Relaxed structures from a DFT study of interstitial H in amorphous In-Zn oxide (In:Zn = 1:3)

They can include metastable forms and reference structures, such as a clean host or a free molecule. Learned potentials proposed many of the starting structures, and made any amorphous part.

A periodic cell (HIn18O81Zn54, charge +1), relaxed in r2SCAN:
154
Lattice="12.3941 0 0 0 12.3941 0 0 0 12.3941" pbc="T T T"
Zn 8.186 9.787 0.022
Zn 10.497 7.427 0.413
Zn 1.343 8.335 0.443
O 10.053 9.307 0.406
O 7.95 11.748 0.363
Zn 9.294 0.744 0.478
O 8.695 2.736 0.688
Zn 8.902 4.753 0.748
O 0.703 4.724 0.879
Zn 1.577 11.989 0.892
O 0.64 1.43 1.141
O 4.776 11.371 1.142
O 6.936 5.02 1.207
O 12.257 11.074 1.283
O 5.657 1.696 1.365
O 7.133 9.006 1.426
In 6.519 7.064 1.55
O 12.155 7.726 1.516
Zn 6.466 12.224 1.458
O 3.278 4.493 1.675
O 10.085 5.903 1.668
Zn 3.027 6.655 1.918
Zn 3.961 0.893 2.031
Zn 7.075 3.107 1.987
O 2.505 8.756 1.974
In 1.476 3.131 2.099
O 10.115 0.851 2.286
In 11.305 9.542 2.272
Zn 3.665 10.266 2.344
Zn 11.968 0.281 2.461
Zn 10.304 2.746 2.455
In 12.188 5.779 2.469
O 2.599 11.934 2.576
O 4.842 6.716 2.753
O 11.979 3.528 3.025
Zn 4.712 4.679 2.978
Zn 8.034 9.181 3.076
O 2.829 2.041 3.238
O 7.095 0.081 3.268
O 8.836 3.617 3.339
O 1.652 6.302 3.376
O 7.824 7.171 3.384
O 9.673 10.236 3.402
Zn 9.005 12.16 3.413
O 5.993 3.365 3.642
In 9.167 5.646 3.67
Zn 1.667 8.32 3.691
O 4.652 9.838 3.983
O 12.283 9.011 4.135
O 12.378 0.149 4.344
Zn 6.293 1.609 4.323
Zn 4.806 7.856 4.349
Zn 6.045 11.104 4.254
Zn 2.091 0.362 4.377
O 11.13 5.774 4.36
Zn 3.41 3.03 4.778
O 7.403 9.807 4.851
Zn 11.952 3.97 4.962
O 4.205 4.767 4.97
Zn 0.22 10.671 5.087
Zn 8.828 3.132 5.233
O 2.962 8.011 5.166
Zn 11.455 7.529 5.263
O 1.482 3.888 5.361
In 2.331 5.88 5.388
Zn 7.683 7.299 5.377
O 9.219 12.365 5.378
O 5.756 0.173 5.538
Zn 6.111 4.207 5.58
In 9.369 10.132 5.635
O 2.061 11.1 5.586
O 7.98 5.234 5.66
O 9.59 7.932 5.746
Zn 3.528 9.865 5.667
O 10.631 2.832 5.884
O 3.181 1.489 5.955
O 7.257 2.413 5.963
O 5.896 7.63 6.02
In 11.101 0.664 6.102
Zn 7.601 0.418 6.343
O 0.528 6.855 6.319
O 11.197 10.775 6.49
Zn 6.442 9.503 6.618
In 1.677 2.593 7.039
O 0.595 0.844 7.065
O 4.835 10.461 7.088
In 4.55 0.343 7.229
O 3.085 6.177 7.381
O 8.212 9.527 7.432
Zn 4.986 6.609 7.453
Zn 1.774 7.829 7.525
Zn 1.717 11.459 7.46
O 5.905 4.825 7.625
In 8.012 5.088 7.802
Zn 11.889 6.117 7.829
Zn 9.319 7.95 7.764
Zn 10.407 3.224 7.862
O 0.274 3.979 7.981
O 7.445 12.159 8.121
O 10.192 5.231 8.203
O 2.361 9.489 8.19
O 10.528 1.252 8.268
Zn 11.267 10.057 8.359
O 11.064 8.126 8.516
O 5.424 1.679 8.631
Zn 7.38 1.611 8.68
O 2.94 3.106 8.673
O 8.469 3.239 8.693
Zn 4.272 9.522 8.673
O 3.071 12.294 8.697
Zn 12.25 0.563 8.879
O 0.379 11.132 8.944
In 2.141 5.122 8.965
O 8.127 6.912 8.963
O 5.183 7.817 9.033
Zn 8.277 10.626 8.992
In 4.962 3.67 9.144
O 0.975 6.839 9.075
Zn 12.306 3.291 9.726
O 10.071 10.715 9.78
Zn 9.886 0.259 9.857
H 5.308 0.665 9.958
Zn 9.659 6.087 9.973
Zn 6.904 8.064 10.02
In 2.723 1.298 10.232
Zn 12.147 7.836 10.162
In 1.842 10.318 10.161
O 0.671 1.577 10.261
O 3.926 5.301 10.274
O 8.224 1.081 10.484
O 7.307 9.903 10.604
O 1.146 4.481 10.692
O 3.793 9.54 10.686
O 6.281 3.454 10.827
O 5.309 0.307 10.898
In 8.722 3.065 10.863
In 4.157 7.39 10.89
Zn 7.119 11.925 10.992
O 10.922 3.236 11.143
O 8.551 5.117 11.245
O 11.068 6.548 11.195
O 0.427 9.259 11.333
O 2.396 11.884 11.529
Zn 6.562 5.19 11.588
O 10.743 0.189 11.665
O 3.434 2.593 11.664
O 6.091 7.066 11.719
Zn 11.162 10.626 11.721
Zn 4.265 11.123 11.74
Zn 11.925 4.9 11.763
Zn 11.988 1.638 11.933
Zn 5.312 2.184 11.953
In 2.729 4.62 12.034
O 2.71 6.867 12.316

A periodic cell (HIn18O81Zn54, net moment 1 μB), relaxed in r2SCAN:
154
Lattice="12.3941 0 0 0 12.3941 0 0 0 12.3941" pbc="T T T"
Zn 8.103 9.921 0.026
Zn 9.25 0.734 0.322
Zn 10.475 7.444 0.412
O 10.042 9.313 0.385
Zn 1.354 8.343 0.477
O 8.799 2.829 0.714
Zn 8.889 4.815 0.686
O 0.701 4.752 0.855
O 8.222 11.632 0.953
Zn 1.61 11.987 0.972
O 0.647 1.416 1.148
O 6.934 4.997 1.23
O 4.817 11.398 1.238
O 5.731 1.738 1.393
O 7.076 8.984 1.4
O 12.302 11.098 1.36
Zn 6.518 12.28 1.398
O 12.156 7.716 1.511
In 6.513 7.043 1.551
O 3.279 4.551 1.694
O 10.071 5.913 1.667
In 1.47 3.138 2.032
Zn 7.131 3.09 2.037
Zn 3.034 6.652 1.951
O 2.524 8.763 2.011
Zn 4.078 0.873 2.232
O 10.147 0.893 2.234
In 11.313 9.548 2.221
Zn 10.281 2.792 2.271
Zn 3.692 10.269 2.385
Zn 11.948 0.308 2.496
In 12.172 5.778 2.464
O 2.626 11.929 2.654
O 4.853 6.712 2.786
O 11.957 3.554 2.972
Zn 4.724 4.649 2.978
Zn 8.027 9.189 3.001
Zn 8.93 12.065 3.066
O 2.757 2.084 3.241
O 7.069 0.119 3.34
O 8.842 3.572 3.349
O 7.866 7.177 3.347
O 1.628 6.315 3.396
O 9.681 10.204 3.361
O 6.015 3.36 3.702
In 9.146 5.599 3.682
Zn 1.654 8.328 3.711
H 4.804 0.851 3.836
O 4.669 9.86 4.048
O 12.264 9.019 4.125
Zn 6.077 11.114 4.238
O 0.008 0.152 4.376
Zn 2.082 0.374 4.409
O 11.115 5.772 4.367
Zn 4.795 7.864 4.359
Zn 6.259 1.565 4.477
Zn 3.363 3.063 4.768
O 7.432 9.768 4.83
Zn 11.971 3.933 4.912
O 4.194 4.787 4.971
Zn 8.924 2.893 5.135
Zn 0.264 10.666 5.074
Zn 11.444 7.529 5.24
O 2.957 8.026 5.183
Zn 7.686 7.382 5.315
O 1.479 3.883 5.411
In 2.32 5.885 5.394
O 9.232 12.346 5.373
Zn 6.146 4.32 5.532
In 9.459 10.131 5.521
O 7.958 5.353 5.614
O 2.082 11.096 5.634
Zn 3.543 9.865 5.725
O 5.975 0.06 5.789
O 9.595 7.984 5.8
O 3.212 1.482 5.937
O 10.682 2.792 5.873
O 7.282 2.512 5.955
O 5.894 7.642 6.027
In 11.123 0.629 6.137
O 0.535 6.91 6.313
O 11.24 10.754 6.488
Zn 7.74 12.22 6.547
Zn 6.441 9.48 6.6
O 0.607 0.805 7.117
In 1.697 2.544 7.081
In 4.511 0.352 7.248
O 4.861 10.445 7.154
O 3.092 6.194 7.376
O 8.199 9.795 7.421
Zn 5.001 6.61 7.47
Zn 1.818 7.856 7.519
Zn 1.701 11.439 7.513
O 5.975 4.853 7.621
In 8.102 5.176 7.72
Zn 7.417 2.028 7.831
Zn 11.839 6.305 7.827
Zn 9.267 8.147 7.791
Zn 10.587 3.283 7.853
O 0.256 3.863 8.007
O 10.245 5.289 8.175
O 2.391 9.494 8.245
O 10.557 1.267 8.294
O 7.708 0.006 8.448
O 5.586 1.78 8.441
Zn 11.263 10.094 8.368
O 2.992 3.153 8.643
O 8.563 3.318 8.638
O 11.029 8.16 8.554
Zn 4.308 9.529 8.746
O 3.068 12.32 8.682
In 2.123 5.133 8.938
O 8.153 6.965 8.901
Zn 12.246 0.555 8.969
O 0.386 11.114 9.009
In 4.973 3.71 9.126
O 0.97 6.872 9.054
O 5.187 7.791 9.051
Zn 8.175 10.529 9.234
Zn 9.69 0.277 9.777
Zn 0.035 3.213 9.794
O 10.046 10.719 9.766
Zn 9.656 6.118 9.942
Zn 6.543 0.638 9.951
Zn 6.904 7.925 10.096
Zn 12.153 7.83 10.194
In 1.855 10.295 10.23
O 0.806 1.52 10.309
O 3.903 5.326 10.262
In 2.888 1.171 10.385
O 1.128 4.561 10.675
O 3.835 9.548 10.736
O 7.298 9.689 10.679
In 8.76 3.068 10.804
O 6.215 3.406 10.823
O 8.235 1.086 10.86
In 4.148 7.398 10.904
O 4.972 0.454 10.968
O 10.954 3.212 11.125
O 8.508 5.114 11.174
O 11.041 6.545 11.197
O 0.424 9.234 11.364
O 10.767 0.163 11.566
Zn 6.512 5.106 11.62
Zn 11.06 10.608 11.62
O 2.402 11.797 11.623
Zn 11.89 4.885 11.749
O 6.046 6.971 11.749
O 3.319 2.653 11.795
Zn 4.376 11.154 11.796
Zn 12.022 1.548 11.924
Zn 5.196 2.196 12.03
In 2.704 4.672 12.034
O 2.708 6.894 12.34

A periodic cell (HIn18O81Zn54, net moment 1 μB), relaxed in HSE06:
154
Lattice="12.3941 0 0 0 12.3941 0 0 0 12.3941" pbc="T T T"
Zn 8.022 9.968 0.062
Zn 9.165 0.712 0.312
Zn 10.514 7.439 0.4
O 10.011 9.293 0.411
Zn 1.358 8.351 0.509
Zn 8.99 4.819 0.646
O 8.898 2.839 0.679
O 0.842 4.657 0.945
O 8.051 11.692 0.964
Zn 1.551 11.897 0.972
O 0.544 1.27 1.153
O 5.931 1.939 1.213
O 7.065 5.065 1.221
O 4.816 11.22 1.21
O 7.105 8.975 1.446
O 3.807 4.629 1.511
In 6.555 7.06 1.531
O 12.176 7.694 1.532
O 12.32 10.994 1.476
Zn 6.296 12.368 1.456
Zn 4.187 2.667 1.572
O 10.161 5.894 1.662
Zn 3.135 6.735 1.932
O 2.515 8.798 2.042
In 1.193 2.947 2.094
Zn 7.215 3.204 2.057
O 10.08 0.825 2.247
Zn 10.195 2.714 2.293
In 11.255 9.479 2.258
Zn 3.719 10.271 2.409
Zn 11.836 0.172 2.55
In 12.248 5.783 2.48
H 3.074 0.351 2.634
O 4.918 6.855 2.821
O 2.516 11.972 2.804
O 2.9 2.262 2.959
O 11.841 3.533 3.006
Zn 8.786 11.998 2.964
Zn 8 9.158 3.08
Zn 4.861 4.901 3.151
O 6.945 0.166 3.333
O 8.817 3.606 3.362
O 1.733 6.274 3.36
O 7.886 7.152 3.386
O 9.653 10.195 3.39
In 9.213 5.62 3.618
O 5.973 3.361 3.697
Zn 1.667 8.305 3.734
O 12.257 8.97 4.131
O 4.594 9.915 4.12
O 11.159 5.778 4.349
Zn 6.007 11.158 4.277
O 12.348 0.119 4.429
Zn 4.819 7.95 4.418
Zn 6.375 1.622 4.469
Zn 1.957 0.262 4.681
Zn 3.32 3.051 4.676
Zn 11.944 3.949 4.949
O 7.383 9.842 4.854
O 4.181 4.764 5.017
Zn 0.161 10.6 5.127
Zn 8.916 3.108 5.223
O 2.961 8.004 5.218
Zn 11.438 7.521 5.265
O 1.475 3.86 5.375
In 2.33 5.873 5.409
Zn 7.729 7.282 5.358
O 9.206 12.331 5.413
Zn 6.154 4.258 5.602
O 8.051 5.267 5.643
In 9.397 10.152 5.561
O 5.861 0.157 5.74
O 1.981 10.973 5.729
O 3.136 1.454 5.831
O 9.594 7.99 5.805
Zn 3.52 9.846 5.811
O 10.678 2.803 5.912
O 7.309 2.522 6.017
O 5.943 7.623 6.036
In 11.069 0.627 6.183
O 0.552 6.886 6.313
O 11.184 10.749 6.531
Zn 7.641 12.31 6.466
Zn 6.445 9.466 6.621
O 0.609 0.812 7.098
In 1.693 2.556 7.072
In 4.481 0.396 7.244
O 4.872 10.46 7.185
O 3.108 6.183 7.384
O 8.2 9.716 7.441
Zn 5.016 6.614 7.476
Zn 1.844 7.829 7.53
O 6.01 4.864 7.61
Zn 1.702 11.41 7.592
In 8.134 5.176 7.763
Zn 11.879 6.295 7.843
Zn 9.302 8.109 7.801
Zn 7.449 2.043 7.897
Zn 10.629 3.288 7.882
O 0.288 3.852 8.045
O 10.278 5.298 8.183
O 10.607 1.263 8.345
O 2.393 9.476 8.282
O 5.592 1.774 8.44
Zn 11.269 10.086 8.392
O 7.729 12.379 8.383
O 3.018 3.19 8.583
O 8.626 3.325 8.65
O 11.062 8.146 8.58
O 3.058 0.005 8.679
Zn 4.317 9.512 8.764
O 8.186 6.949 8.938
Zn 12.313 0.564 8.973
In 2.162 5.129 8.962
In 4.987 3.726 9.067
O 1.003 6.842 9.071
O 5.199 7.777 9.064
O 0.389 11.105 9.067
Zn 8.178 10.496 9.21
Zn 9.689 0.258 9.78
Zn 0.139 3.187 9.832
O 10.03 10.701 9.765
Zn 6.563 0.494 9.856
Zn 9.722 6.109 9.951
Zn 6.92 7.936 10.102
Zn 12.184 7.792 10.209
O 3.921 5.307 10.275
In 1.842 10.236 10.266
O 0.871 1.486 10.365
In 2.929 1.089 10.503
O 6.284 3.489 10.699
O 1.22 4.528 10.731
O 3.811 9.491 10.736
O 7.27 9.72 10.679
O 8.206 1.112 10.819
In 8.846 3.06 10.791
O 5.014 0.356 10.927
In 4.171 7.367 10.916
O 11.031 3.199 11.137
O 8.575 5.094 11.159
O 11.112 6.492 11.231
O 0.412 9.209 11.386
O 10.706 0.111 11.595
Zn 6.589 5.122 11.622
Zn 10.982 10.551 11.596
O 2.415 11.729 11.661
Zn 5.488 2.098 11.753
Zn 11.992 4.851 11.802
O 6.064 6.978 11.755
Zn 4.41 11.046 11.8
Zn 11.965 1.49 11.898
O 3.466 2.58 11.947
In 2.789 4.665 12.068
O 2.723 6.894 12.363

A periodic cell (HIn18O81Zn54, charge -1), relaxed in r2SCAN:
154
Lattice="12.3941 0 0 0 12.3941 0 0 0 12.3941" pbc="T T T"
Zn 8.107 9.931 0.001
Zn 9.247 0.745 0.274
Zn 10.437 7.452 0.438
O 10.072 9.343 0.364
Zn 1.345 8.356 0.48
O 8.804 2.859 0.721
Zn 8.871 4.839 0.682
O 0.675 4.777 0.865
O 8.181 11.654 0.893
Zn 1.679 12.025 0.972
O 0.666 1.44 1.146
O 5.016 10.986 1.119
O 6.923 4.974 1.215
O 5.712 1.709 1.409
O 7.26 8.866 1.363
O 12.377 11.113 1.393
Zn 6.423 12.22 1.426
O 12.139 7.716 1.507
In 6.521 7.008 1.561
O 3.26 4.555 1.695
O 10.041 5.911 1.697
Zn 3.01 6.663 1.952
O 2.504 8.774 2.021
Zn 7.138 3.067 2.058
In 1.439 3.172 2.051
O 10.174 0.878 2.171
Zn 10.27 2.787 2.238
In 11.344 9.571 2.193
Zn 3.738 10.269 2.356
Zn 11.975 0.322 2.492
Zn 4.144 1.069 2.481
In 12.126 5.788 2.48
O 2.768 11.997 2.579
O 4.836 6.732 2.774
Zn 8.897 12.003 2.84
O 11.921 3.567 2.975
Zn 4.707 4.669 2.986
Zn 8.08 9.111 3.012
O 7.111 0.107 3.329
O 2.66 2.146 3.325
O 9.7 10.228 3.329
O 8.842 3.442 3.412
O 1.598 6.314 3.397
O 7.869 7.102 3.369
O 6.007 3.407 3.667
Zn 1.641 8.332 3.71
In 9.098 5.472 3.759
H 4.739 0.797 4.016
O 12.25 9.027 4.122
O 4.683 9.869 4.061
Zn 6.091 11.143 4.259
O 0.04 0.164 4.371
Zn 2.124 0.372 4.367
O 11.077 5.767 4.391
Zn 4.789 7.875 4.353
Zn 6.217 1.523 4.474
Zn 3.388 3.076 4.828
O 7.46 9.753 4.795
Zn 11.946 3.927 4.921
O 4.189 4.811 4.985
Zn 0.272 10.677 5.049
Zn 8.952 2.397 5.053
Zn 11.413 7.537 5.232
O 2.943 8.026 5.176
Zn 7.682 7.41 5.314
O 9.247 0.143 5.443
O 1.453 3.902 5.439
In 2.304 5.887 5.392
Zn 6.203 4.294 5.484
In 9.46 10.199 5.466
O 7.927 5.419 5.644
O 2.086 11.113 5.608
Zn 3.537 9.868 5.706
O 9.591 8.052 5.8
O 7.26 2.539 5.933
O 10.69 2.764 5.874
O 6.09 12.378 5.886
O 3.229 1.505 5.993
O 5.881 7.67 6.027
In 11.193 0.641 6.169
O 0.51 6.922 6.305
O 11.227 10.778 6.461
Zn 6.425 9.515 6.561
Zn 7.811 12.148 6.673
In 1.7 2.557 7.096
In 4.544 0.336 7.239
O 0.645 0.797 7.159
O 4.83 10.42 7.153
O 3.073 6.206 7.378
Zn 4.996 6.595 7.446
O 8.185 9.904 7.383
Zn 1.795 7.859 7.505
Zn 1.726 11.446 7.506
O 5.969 4.851 7.642
In 8.094 5.173 7.719
Zn 7.385 2.053 7.79
Zn 10.574 3.288 7.833
Zn 11.819 6.314 7.818
Zn 9.242 8.205 7.765
O 0.25 3.868 8.021
O 10.237 5.292 8.179
O 2.361 9.5 8.214
O 10.593 1.29 8.321
Zn 11.259 10.102 8.345
O 5.586 1.773 8.461
O 7.773 0.046 8.554
O 8.555 3.314 8.632
O 11.003 8.172 8.551
O 2.985 3.171 8.658
Zn 4.282 9.485 8.721
O 3.093 12.306 8.683
In 2.108 5.143 8.942
O 8.152 6.998 8.868
Zn 12.255 0.552 9.012
O 0.945 6.881 9.048
O 5.177 7.763 9.043
O 0.378 11.111 9.001
In 4.964 3.712 9.137
Zn 8.161 10.527 9.253
O 10.039 10.724 9.742
Zn 9.659 0.296 9.751
Zn 0.028 3.215 9.803
Zn 9.644 6.157 9.929
Zn 6.552 0.689 9.992
Zn 6.883 7.899 10.092
Zn 12.134 7.837 10.195
In 1.85 10.297 10.217
O 0.827 1.534 10.326
O 3.883 5.331 10.268
In 2.909 1.165 10.381
O 1.107 4.583 10.681
O 3.802 9.515 10.692
O 7.288 9.662 10.667
In 8.772 3.102 10.795
O 6.209 3.397 10.827
O 8.249 1.13 10.898
In 4.134 7.39 10.905
O 4.975 0.452 10.987
O 10.953 3.223 11.136
O 8.495 5.144 11.16
O 11.014 6.568 11.207
O 0.419 9.241 11.356
O 10.786 0.158 11.533
Zn 6.493 5.097 11.618
Zn 11.058 10.606 11.565
O 2.424 11.791 11.603
O 6.027 6.96 11.749
O 3.33 2.679 11.759
Zn 11.871 4.906 11.754
Zn 4.398 11.115 11.759
Zn 12.029 1.541 11.934
In 2.686 4.676 12.038
Zn 5.183 2.195 12.058
O 2.689 6.899 12.344

A periodic cell (HIn18O81Zn54, charge -1), relaxed in HSE06:
154
Lattice="12.3941 0 0 0 12.3941 0 0 0 12.3941" pbc="T T T"
Zn 8.096 9.932 0.015
Zn 9.236 0.746 0.284
Zn 10.462 7.465 0.425
O 10.085 9.351 0.363
Zn 1.357 8.35 0.482
O 8.816 2.867 0.721
Zn 8.871 4.842 0.679
O 0.68 4.777 0.863
O 8.173 11.659 0.901
Zn 1.682 12.023 0.992
O 0.666 1.443 1.144
O 5.035 10.958 1.114
O 6.929 4.991 1.2
O 5.702 1.717 1.407
O 7.279 8.834 1.362
O 12.39 11.114 1.432
Zn 6.412 12.222 1.436
In 6.505 7.006 1.548
O 12.146 7.724 1.514
O 3.266 4.536 1.67
O 10.051 5.926 1.677
Zn 3.017 6.653 1.944
Zn 7.125 3.091 2.042
In 1.432 3.172 2.034
O 2.518 8.772 2.016
O 10.161 0.882 2.188
In 11.344 9.577 2.188
Zn 10.262 2.786 2.252
Zn 3.753 10.274 2.363
Zn 11.963 0.329 2.498
Zn 4.146 1.104 2.512
In 12.141 5.794 2.464
O 2.792 12.011 2.585
O 4.841 6.727 2.764
Zn 8.895 11.995 2.862
O 11.929 3.577 2.965
Zn 4.698 4.665 2.989
Zn 8.071 9.102 3.023
O 7.099 0.093 3.334
O 2.635 2.166 3.322
O 9.701 10.202 3.325
O 8.854 3.537 3.384
O 1.605 6.301 3.392
O 7.843 7.101 3.376
O 6.021 3.417 3.669
In 9.13 5.548 3.716
Zn 1.646 8.322 3.694
H 4.722 0.839 4.062
O 12.261 9.032 4.103
O 4.688 9.864 4.069
Zn 6.097 11.139 4.293
O 0.027 0.168 4.378
Zn 2.115 0.37 4.371
O 11.093 5.787 4.36
Zn 4.785 7.873 4.353
Zn 6.251 1.518 4.474
Zn 3.35 3.075 4.843
O 7.46 9.737 4.807
Zn 11.961 3.932 4.904
O 4.174 4.804 4.976
Zn 8.93 2.728 5.12
Zn 0.272 10.68 5.051
Zn 11.43 7.554 5.214
O 2.94 8.02 5.17
Zn 7.686 7.386 5.324
In 2.303 5.892 5.392
O 1.449 3.916 5.468
Zn 6.185 4.305 5.487
In 9.47 10.175 5.469
O 9.26 12.374 5.48
O 7.962 5.384 5.646
O 2.084 11.112 5.615
Zn 3.534 9.871 5.702
O 9.594 8.037 5.798
O 10.691 2.768 5.868
O 6.084 12.385 5.907
O 3.205 1.506 6.007
O 7.259 2.541 5.95
O 5.886 7.643 6.023
In 11.153 0.623 6.156
O 0.507 6.92 6.298
O 11.255 10.734 6.463
Zn 6.417 9.487 6.566
Zn 7.803 12.107 6.687
O 0.612 0.801 7.137
In 1.679 2.549 7.103
In 4.539 0.356 7.233
O 4.828 10.412 7.152
O 3.07 6.217 7.367
O 8.173 9.873 7.396
Zn 4.995 6.591 7.457
Zn 1.794 7.855 7.5
Zn 1.722 11.456 7.511
O 5.972 4.848 7.648
In 8.09 5.167 7.726
Zn 7.389 2.045 7.811
Zn 10.6 3.287 7.843
Zn 11.812 6.327 7.814
Zn 9.244 8.191 7.767
O 0.232 3.834 8.037
O 10.23 5.297 8.168
O 2.346 9.498 8.227
O 10.584 1.283 8.313
Zn 11.271 10.104 8.342
O 5.577 1.779 8.46
O 7.758 0.049 8.563
O 2.984 3.229 8.599
O 8.56 3.321 8.636
O 11 8.174 8.56
Zn 4.265 9.481 8.717
O 3.096 12.334 8.67
In 2.117 5.158 8.933
O 8.146 6.981 8.866
Zn 12.252 0.551 8.99
O 0.941 6.868 9.035
O 5.17 7.765 9.048
O 0.388 11.113 9.017
In 4.949 3.709 9.129
Zn 8.162 10.524 9.25
Zn 9.642 0.302 9.745
O 10.04 10.736 9.727
Zn 0.095 3.201 9.831
Zn 9.646 6.146 9.919
Zn 6.543 0.715 10.001
Zn 6.878 7.9 10.089
Zn 12.138 7.824 10.19
In 1.843 10.279 10.223
O 0.841 1.501 10.321
O 3.875 5.342 10.259
In 2.911 1.111 10.409
O 1.129 4.602 10.679
O 3.787 9.496 10.692
O 7.304 9.653 10.668
In 8.824 3.102 10.792
O 6.163 3.403 10.817
O 8.248 1.161 10.895
In 4.139 7.385 10.905
O 4.969 0.437 10.995
O 10.978 3.223 11.13
O 8.503 5.121 11.151
O 11.012 6.562 11.201
O 0.431 9.222 11.35
O 10.768 0.16 11.538
Zn 11.026 10.606 11.538
Zn 6.507 5.089 11.606
O 2.422 11.76 11.613
O 3.312 2.674 11.72
Zn 11.887 4.91 11.744
O 6.019 6.952 11.743
Zn 4.402 11.088 11.764
Zn 12.036 1.517 11.924
In 2.701 4.674 12.025
Zn 5.159 2.194 12.055
O 2.705 6.889 12.34

A periodic cell (HIn18O81Zn54, charge +1), relaxed in r2SCAN:
154
Lattice="12.3941 0 0 0 12.3941 0 0 0 12.3941" pbc="T T T"
O 7.866 11.809 0.236
Zn 9.263 0.736 0.438
Zn 10.461 7.458 0.402
Zn 1.32 8.335 0.449
O 10.001 9.335 0.391
O 8.725 2.759 0.649
Zn 8.886 4.777 0.703
O 0.678 4.735 0.852
Zn 1.559 11.979 0.915
O 0.625 1.424 1.147
O 6.927 5.032 1.157
O 4.737 11.436 1.201
O 5.666 1.754 1.342
O 12.224 11.083 1.279
O 7.125 9.032 1.371
Zn 6.456 12.286 1.413
In 6.516 7.085 1.5
O 12.121 7.738 1.508
O 10.071 5.907 1.636
O 3.244 4.554 1.661
Zn 7.065 3.127 1.94
Zn 3.013 6.677 1.909
Zn 3.946 0.901 2.003
O 2.479 8.772 1.976
In 1.472 3.141 2.052
O 10.097 0.858 2.242
In 11.283 9.552 2.266
Zn 10.292 2.76 2.398
In 12.173 5.781 2.448
Zn 3.624 10.289 2.352
Zn 11.949 0.299 2.467
O 2.549 11.942 2.606
O 4.846 6.736 2.714
Zn 4.692 4.687 2.925
O 11.971 3.532 3.001
Zn 8.03 9.209 3.016
O 7.102 0.111 3.226
O 2.843 2.076 3.187
O 8.827 3.607 3.321
O 7.837 7.192 3.333
O 1.624 6.32 3.367
O 9.66 10.268 3.383
Zn 9.006 12.197 3.403
O 5.998 3.418 3.616
In 9.155 5.641 3.63
Zn 1.64 8.331 3.69
O 4.645 9.849 3.966
O 12.261 9.032 4.128
Zn 6.046 11.115 4.175
O 12.359 0.169 4.348
Zn 6.281 1.642 4.264
O 11.114 5.78 4.34
Zn 4.796 7.868 4.306
Zn 2.08 0.379 4.385
Zn 3.388 3.052 4.746
O 7.402 9.822 4.803
Zn 11.958 3.959 4.938
O 4.185 4.798 4.928
O 2.956 8.018 5.146
Zn 0.211 10.69 5.083
Zn 8.825 3.142 5.223
Zn 11.434 7.536 5.234
Zn 7.695 7.349 5.321
O 9.21 -0.001 5.376
O 1.483 3.889 5.373
In 2.311 5.891 5.371
O 5.755 0.18 5.469
Zn 6.111 4.367 5.468
O 7.985 5.262 5.611
Zn 3.512 9.868 5.635
In 9.367 10.156 5.604
O 2.048 11.1 5.598
O 9.581 7.964 5.745
O 3.175 1.481 5.896
O 7.226 2.433 5.924
O 10.623 2.845 5.875
O 5.9 7.649 5.965
In 11.102 0.682 6.119
Zn 7.579 0.403 6.307
O 0.52 6.896 6.3
O 11.184 10.798 6.483
Zn 6.431 9.519 6.561
O 0.603 0.842 7.069
H 6.05 2.397 7.137
In 1.721 2.572 7.054
O 4.821 10.451 7.055
In 4.551 0.281 7.157
O 3.08 6.201 7.359
Zn 4.976 6.683 7.421
O 8.189 9.606 7.399
Zn 1.787 7.864 7.501
Zn 1.71 11.456 7.478
O 5.937 4.927 7.568
In 8.044 5.124 7.763
Zn 11.843 6.247 7.814
Zn 9.284 8.033 7.764
Zn 10.5 3.271 7.857
O 5.596 2.065 7.96
O 0.277 3.92 7.98
O 7.259 12.205 8.101
O 10.207 5.277 8.181
O 2.361 9.514 8.211
O 10.552 1.269 8.285
Zn 11.239 10.1 8.358
O 11.038 8.16 8.513
O 3.105 12.365 8.619
Zn 7.454 1.622 8.697
O 2.993 3.143 8.671
O 8.511 3.27 8.652
Zn 4.275 9.583 8.692
Zn 12.291 0.593 8.901
In 2.105 5.151 8.926
O 8.119 6.952 8.939
O 0.958 6.885 9.046
O 5.165 7.859 9.009
Zn 8.177 10.692 8.981
O 0.371 11.14 8.97
In 4.949 3.824 9.091
Zn 0.018 3.242 9.748
O 9.992 10.725 9.733
Zn 9.887 0.252 9.851
Zn 9.638 6.129 9.95
Zn 6.882 8.096 9.996
O 3.892 5.368 10.247
Zn 12.124 7.847 10.161
In 1.817 10.29 10.192
In 2.881 1.211 10.31
O 0.788 1.546 10.282
O 8.215 1.107 10.456
O 7.211 9.952 10.556
O 6.217 3.451 10.729
O 1.132 4.553 10.668
O 3.795 9.573 10.702
In 8.808 3.073 10.823
O 5.097 0.398 10.872
In 4.147 7.434 10.882
Zn 6.877 12.067 10.913
O 10.968 3.217 11.118
O 8.536 5.107 11.193
O 11.036 6.566 11.188
O 0.384 9.257 11.348
Zn 6.545 5.168 11.541
O 10.742 0.188 11.645
O 2.357 11.838 11.557
O 3.373 2.625 11.746
Zn 11.901 4.914 11.735
O 6.086 7.058 11.68
Zn 11.157 10.637 11.751
Zn 4.286 11.191 11.754
Zn 12.033 1.598 11.908
Zn 5.277 2.147 11.891
In 2.715 4.654 12.011
O 2.694 6.902 12.304
Zn 8.133 9.86 12.336
